Relaxed structures from a DFT study of the reaction N-H* + Zr(NMe2)4 → N-Zr(NMe2)3* + HNMe2 (first ligand exchange) on Si(100)-(2×1), with one NH2 and one H on each dimer, and every NH2 on the same side of the row

They can include metastable forms, forms that only their symmetry keeps from distorting, and reference structures, such as a clean host or a free molecule. Many lattices were held, and may come from another functional. Learned potentials proposed many of the starting structures, and made any amorphous part.

A slab (6 C, 45 H, 7 N, 56 Si and 1 Zr atoms), relaxed in r2SCAN+rVV10 with the first 32 atoms held:
115
Lattice="10.8715 0 0 0 10.8715 0 0 0 30" pbc="T T F"
H 0.806 0.806 6.005
H 6.239 0.804 6
H 1.912 1.912 6.005
H 7.35 1.914 6
H 3.524 3.524 6.005
H 8.957 3.522 6
H 4.63 4.63 6.005
H 10.068 4.632 6
H 0.804 6.239 6
H 6.242 6.242 6.005
H 7.348 7.348 6.005
H 1.914 7.35 6
H 3.522 8.957 6
H 8.959 8.959 6.005
H 4.632 10.068 6
H 10.066 10.066 6.005
Si 0 0 6.928
Si 5.436 0 6.928
Si 2.718 2.718 6.928
Si 8.154 2.718 6.928
Si 0 5.436 6.928
Si 5.436 5.436 6.928
Si 2.718 8.154 6.928
Si 8.154 8.154 6.928
Si 4.077 1.359 8.287
Si 9.513 1.359 8.287
Si 1.359 4.077 8.287
Si 6.795 4.077 8.287
Si 4.077 6.795 8.287
Si 9.513 6.795 8.287
Si 1.359 9.513 8.287
Si 6.795 9.513 8.287
Si 8.13 0.025 9.639
Si 5.45 2.703 9.645
Si 10.848 2.744 9.643
Si 8.174 5.416 9.643
Si 2.696 5.457 9.645
Si 0.029 8.122 9.638
Si 5.412 8.176 9.644
Si 2.745 10.847 9.639
Si 1.368 1.362 10.907
Si 4.071 4.081 10.936
Si 6.788 6.79 10.923
Si 9.515 9.505 10.899
Si 6.792 1.366 11.072
Si 9.513 4.087 11.082
Si 1.363 6.79 11.086
Si 4.073 9.507 11.082
Si 8.162 8.149 12.222
Si 0.022 10.849 12.199
Si 2.707 2.717 12.25
Si 5.431 5.441 12.259
Si 5.438 0.002 12.465
Si 8.152 2.723 12.469
Si 0.008 5.432 12.492
Si 2.729 8.136 12.491
Si 9.618 1.284 13.651
Si 4.004 1.421 13.719
Si 6.73 4.153 13.739
Si 9.447 6.882 13.725
Si 6.878 9.445 13.697
Si 1.295 9.583 13.712
Si 1.408 3.978 13.758
Si 4.153 6.718 13.772
Si 2.201 0.51 14.922
Si 4.929 3.215 14.937
Si 7.658 5.954 14.946
Si 10.366 8.686 14.941
Si 8.669 10.414 14.894
Si 0.444 2.192 15.004
Si 3.201 4.903 14.989
Si 5.972 7.681 14.971
H 2.599 0.109 16.312
H 5.303 2.827 16.339
H 10.769 8.278 16.318
H 7.553 0.988 16.359
H 8.033 5.596 16.35
N 8.21 0.217 16.493
N 10.728 2.494 16.584
N 2.715 5.15 16.643
N 5.746 8.239 16.618
H 2.009 5.849 16.839
H 5.032 8.947 16.753
H 0.298 3.312 17.002
H 7.693 10.391 17.03
H 5.635 7.527 17.331
H 3.422 5.162 17.365
Zr 9.822 1.347 18.153
H 6.91 3.736 18.222
H 9.757 8.209 18.219
H 1.226 9.035 18.233
H 1.904 2.131 18.393
H 8.633 4.038 18.517
N 10.366 10.226 18.482
H 8.448 9.339 18.581
H 1.534 10.74 18.594
H 6.013 1.419 18.719
C 9.498 9.115 18.795
C 0.865 9.903 18.815
N 8.031 2.059 18.883
C 7.761 3.481 18.877
H 7.144 0.223 19.393
C 6.905 1.292 19.359
C 1.578 2.485 19.377
H 1.865 3.549 19.448
N 0.152 2.311 19.557
H 7.522 3.854 19.887
H 9.556 8.842 19.863
H 0.983 9.654 19.884
H 2.162 1.944 20.142
H 6.612 1.588 20.379
C 10.612 2.841 20.84
H 10.844 3.916 20.93
H 9.538 2.71 20.984
H 0.258 2.335 21.673

A slab (6 C, 45 H, 7 N, 56 Si and 1 Zr atoms), relaxed in r2SCAN+rVV10 with the first 32 atoms held:
115
Lattice="10.8715 0 0 0 10.8715 0 0 0 30" pbc="T T F"
H 0.806 0.806 6.005
H 6.239 0.804 6
H 1.912 1.912 6.005
H 7.35 1.914 6
H 3.524 3.524 6.005
H 8.957 3.522 6
H 4.63 4.63 6.005
H 10.068 4.632 6
H 0.804 6.239 6
H 6.242 6.242 6.005
H 7.348 7.348 6.005
H 1.914 7.35 6
H 3.522 8.957 6
H 8.959 8.959 6.005
H 4.632 10.068 6
H 10.066 10.066 6.005
Si 0 0 6.928
Si 5.436 0 6.928
Si 2.718 2.718 6.928
Si 8.154 2.718 6.928
Si 0 5.436 6.928
Si 5.436 5.436 6.928
Si 2.718 8.154 6.928
Si 8.154 8.154 6.928
Si 4.077 1.359 8.287
Si 9.513 1.359 8.287
Si 1.359 4.077 8.287
Si 6.795 4.077 8.287
Si 4.077 6.795 8.287
Si 9.513 6.795 8.287
Si 1.359 9.513 8.287
Si 6.795 9.513 8.287
Si 8.129 0.024 9.639
Si 5.449 2.702 9.645
Si 10.848 2.744 9.643
Si 8.174 5.416 9.642
Si 2.697 5.457 9.647
Si 0.029 8.121 9.637
Si 5.412 8.176 9.644
Si 2.744 10.849 9.639
Si 1.368 1.364 10.908
Si 4.07 4.079 10.937
Si 6.789 6.79 10.922
Si 9.514 9.501 10.897
Si 6.789 1.364 11.072
Si 9.515 4.088 11.08
Si 1.363 6.79 11.088
Si 4.072 9.508 11.081
Si 8.162 8.147 12.223
Si 0.022 10.845 12.193
Si 2.708 2.715 12.255
Si 5.438 5.435 12.257
Si 5.433 0 12.468
Si 8.154 2.723 12.462
Si 0.008 5.433 12.496
Si 2.725 8.143 12.491
Si 9.617 1.282 13.635
Si 4.003 1.422 13.727
Si 6.732 4.143 13.737
Si 9.45 6.884 13.727
Si 6.876 9.443 13.697
Si 1.29 9.588 13.718
Si 1.415 3.984 13.761
Si 4.161 6.727 13.759
Si 2.192 0.516 14.933
Si 4.922 3.224 14.931
Si 7.663 5.946 14.94
Si 10.364 8.687 14.948
Si 8.67 10.415 14.885
Si 0.435 2.201 14.991
Si 3.199 4.945 14.975
Si 5.98 7.673 14.974
H 2.584 0.119 16.324
H 5.3 2.835 16.331
H 8.033 5.593 16.347
H 10.759 8.294 16.329
H 7.514 0.958 16.35
N 8.196 0.209 16.484
N 10.69 2.524 16.561
N 2.695 5.469 16.552
N 5.754 8.193 16.631
H 5.02 8.866 16.819
H 10.852 3.48 16.872
H 3.252 6.163 17.031
H 7.701 10.365 17.018
H 2.352 4.783 17.213
H 5.763 7.486 17.355
Zr 9.761 1.407 18.129
H 6.839 3.794 18.153
H 9.816 8.272 18.263
H 1.264 9.186 18.303
H 1.79 2.393 18.411
H 5.935 1.445 18.523
H 8.546 4.09 18.539
N 10.355 10.313 18.499
H 1.499 0.037 18.631
H 8.468 9.365 18.602
N 7.938 2.096 18.802
C 7.66 3.517 18.836
C 9.524 9.177 18.823
C 0.861 10.05 18.86
H 7.04 0.242 19.228
C 6.795 1.31 19.203
C 1.436 2.69 19.405
H 1.668 3.764 19.538
N 0.021 2.433 19.554
H 7.375 3.85 19.848
H 9.585 8.925 19.896
H 0.971 9.83 19.936
H 6.449 1.583 20.214
H 2.041 2.146 20.152
C 10.437 2.875 20.855
H 9.371 2.675 20.977
H 10.603 3.957 20.999
H 0.102 2.362 21.67

A slab (6 C, 45 H, 7 N, 56 Si and 1 Zr atoms), relaxed in r2SCAN+rVV10 with the first 32 atoms held:
115
Lattice="10.8715 0 0 0 10.8715 0 0 0 30" pbc="T T F"
H 0.806 0.806 6.006
H 6.239 0.804 6
H 1.912 1.912 6.006
H 7.35 1.914 6
H 3.524 3.524 6.006
H 8.957 3.522 6
H 4.63 4.63 6.006
H 10.068 4.632 6
H 0.804 6.239 6
H 6.242 6.242 6.006
H 7.348 7.348 6.006
H 1.914 7.35 6
H 3.522 8.957 6
H 8.959 8.959 6.006
H 4.632 10.068 6
H 10.066 10.066 6.006
Si 0 0 6.928
Si 5.436 0 6.928
Si 2.718 2.718 6.928
Si 8.154 2.718 6.928
Si 0 5.436 6.928
Si 5.436 5.436 6.928
Si 2.718 8.154 6.928
Si 8.154 8.154 6.928
Si 4.077 1.359 8.287
Si 9.513 1.359 8.287
Si 1.359 4.077 8.287
Si 6.795 4.077 8.287
Si 4.077 6.795 8.287
Si 9.513 6.795 8.287
Si 1.359 9.513 8.287
Si 6.795 9.513 8.287
Si 8.13 0.025 9.64
Si 5.45 2.701 9.645
Si 10.848 2.744 9.644
Si 8.177 5.415 9.643
Si 2.696 5.457 9.646
Si 0.027 8.121 9.638
Si 5.413 8.176 9.644
Si 2.745 10.85 9.64
Si 1.369 1.366 10.911
Si 4.069 4.077 10.935
Si 6.792 6.791 10.92
Si 9.513 9.502 10.9
Si 6.792 1.365 11.073
Si 9.517 4.087 11.084
Si 1.359 6.787 11.087
Si 4.075 9.509 11.081
Si 5.44 5.433 12.248
Si 8.161 8.149 12.228
Si 0.022 10.847 12.195
Si 2.704 2.723 12.26
Si 5.438 0.001 12.47
Si 8.154 2.722 12.467
Si 0.011 5.428 12.502
Si 2.725 8.139 12.483
Si 9.62 1.281 13.645
Si 4.003 1.423 13.723
Si 6.734 4.151 13.737
Si 4.165 6.725 13.743
Si 9.443 6.878 13.728
Si 6.879 9.445 13.707
Si 1.295 9.583 13.711
Si 1.422 3.992 13.783
Si 2.199 0.51 14.924
Si 4.933 3.214 14.935
Si 10.37 8.68 14.939
Si 8.679 10.41 14.896
Si 0.442 2.194 14.997
Si 3.244 4.94 14.989
Si 7.651 5.954 14.951
Si 5.961 7.68 14.973
H 2.592 0.111 16.315
H 5.307 2.827 16.337
H 10.775 8.279 16.317
H 7.583 0.971 16.393
H 8.029 5.589 16.352
N 8.239 0.197 16.507
N 10.708 2.483 16.575
N 3.011 5.425 16.649
N 5.677 8.226 16.611
H 5.057 9.025 16.695
H 2.418 6.228 16.821
H 0.118 3.386 16.953
H 7.731 10.365 17.045
H 2.801 4.701 17.327
H 5.359 7.51 17.256
Zr 9.857 1.323 18.162
H 6.952 3.682 18.233
H 9.832 8.192 18.236
H 1.298 9.038 18.234
H 1.927 2.175 18.31
N 10.429 10.214 18.492
H 8.665 3.99 18.578
H 8.517 9.314 18.603
H 1.593 10.745 18.593
H 6.055 1.361 18.667
C 9.57 9.097 18.812
C 0.933 9.902 18.818
N 8.064 2.003 18.911
C 7.785 3.425 18.908
C 6.924 1.227 19.337
C 1.629 2.518 19.307
H 7.163 0.158 19.368
H 1.897 3.589 19.388
N 0.215 2.311 19.531
H 7.518 3.789 19.913
H 9.636 8.827 19.88
H 1.058 9.654 19.886
H 2.254 1.985 20.045
H 6.593 1.513 20.348
C 10.703 2.81 20.835
H 0.05 3.887 20.94
H 9.634 2.661 21.003
H 0.376 2.296 21.645

A slab (6 C, 45 H, 7 N, 56 Si and 1 Zr atoms), relaxed in r2SCAN+rVV10 with the first 32 atoms held:
115
Lattice="10.8715 0 0 0 10.8715 0 0 0 30" pbc="T T F"
H 0.806 0.806 6.005
H 6.239 0.804 6
H 1.912 1.912 6.005
H 7.35 1.914 6
H 3.524 3.524 6.005
H 8.957 3.522 6
H 4.63 4.63 6.005
H 10.068 4.632 6
H 0.804 6.239 6
H 6.242 6.242 6.005
H 7.348 7.348 6.005
H 1.914 7.35 6
H 3.522 8.957 6
H 8.959 8.959 6.005
H 4.632 10.068 6
H 10.066 10.066 6.005
Si 0 0 6.928
Si 5.436 0 6.928
Si 2.718 2.718 6.928
Si 8.154 2.718 6.928
Si 0 5.436 6.928
Si 5.436 5.436 6.928
Si 2.718 8.154 6.928
Si 8.154 8.154 6.928
Si 4.077 1.359 8.287
Si 9.513 1.359 8.287
Si 1.359 4.077 8.287
Si 6.795 4.077 8.287
Si 4.077 6.795 8.287
Si 9.513 6.795 8.287
Si 1.359 9.513 8.287
Si 6.795 9.513 8.287
Si 8.131 0.025 9.644
Si 5.465 2.694 9.638
Si 10.847 2.74 9.644
Si 8.175 5.408 9.64
Si 2.696 5.46 9.642
Si 0.023 8.136 9.641
Si 5.413 8.176 9.642
Si 2.735 10.849 9.643
Si 1.349 1.353 10.922
Si 4.087 4.078 10.908
Si 6.793 6.788 10.914
Si 9.516 9.518 10.92
Si 6.798 1.364 11.085
Si 9.505 4.07 11.082
Si 1.359 6.8 11.076
Si 4.076 9.514 11.077
Si 2.738 2.706 12.209
Si 5.438 5.432 12.241
Si 8.167 8.136 12.219
Si 10.86 0.005 12.26
Si 8.158 2.711 12.501
Si 0.003 5.429 12.461
Si 2.723 8.153 12.477
Si 5.441 10.869 12.473
Si 4.008 1.43 13.719
Si 1.458 4.003 13.669
Si 6.718 4.148 13.74
Si 4.159 6.729 13.727
Si 9.451 6.859 13.717
Si 6.888 9.433 13.687
Si 1.289 9.58 13.725
Si 9.586 1.29 13.777
Si 2.202 0.515 14.926
Si 4.907 3.231 14.94
Si 7.646 5.953 14.936
Si 5.955 7.68 14.948
Si 10.36 8.662 14.927
Si 0.527 2.265 14.959
Si 3.213 4.951 14.951
Si 8.623 10.365 14.981
H 2.604 0.131 16.315
H 5.246 2.861 16.349
H 8.027 5.596 16.341
H 10.738 8.258 16.322
N 0.188 2.89 16.544
H 0.013 3.895 16.472
N 7.992 10.746 16.541
N 2.867 5.441 16.595
N 5.651 8.232 16.583
H 5.089 9.075 16.647
H 2.348 6.307 16.695
H 7.465 10.015 17.006
H 7.915 3.046 17.08
H 8.484 0.468 17.203
H 2.45 4.738 17.197
H 5.261 7.537 17.21
H 6.817 2.018 18.004
C 7.651 2.73 18.093
Zr 10.829 2.277 18.511
H 0.764 9.3 18.483
H 2.819 10.725 18.463
H 7.279 3.609 18.644
H 10.098 4.999 18.636
N 8.793 2.128 18.746
N 0.852 0.487 18.943
H 2.664 1.566 18.86
H 10.115 10.019 19.029
C 2.289 0.563 19.116
H 0.703 5.877 19.072
C 0.327 10.034 19.179
C 10.868 5.101 19.415
N 0.657 3.836 19.666
H 7.786 0.785 20.047
C 8.481 1.64 20.077
H 2.59 0.354 20.156
H 0.539 9.685 20.203
H 10.362 5.491 20.313
H 2.441 4.648 20.466
H 9.39 1.287 20.59
H 8.029 2.418 20.713
C 1.642 3.931 20.716
H 2.111 2.959 20.896
H 1.194 4.265 21.666
